Relaxed crystal structures

Cu4ZrTe4 (I-42m), relaxed in r2SCAN+rVV10:
{"group": "I-42m", "cell": {"a": 5.987, "c": 12.25}, "sites": [["Cu", "4c", 0, 0.5, 0], ["Cu", "4e", 0, 0, 0.2343], ["Zr", "2a", 0, 0, 0], ["Te", "8i", 0.2355, 0.2355, 0.3716]]}

Cu4ZrTe4 (P-43m), relaxed in r2SCAN+rVV10:
{"group": "P-43m", "cell": {"a": 6.045}, "sites": [["Zr", "1a", 0, 0, 0], ["Cu", "3d", 0.5, 0, 0], ["Cu", "1b", 0.5, 0.5, 0.5], ["Te", "4e", 0.2587, 0.2587, 0.2587]]}
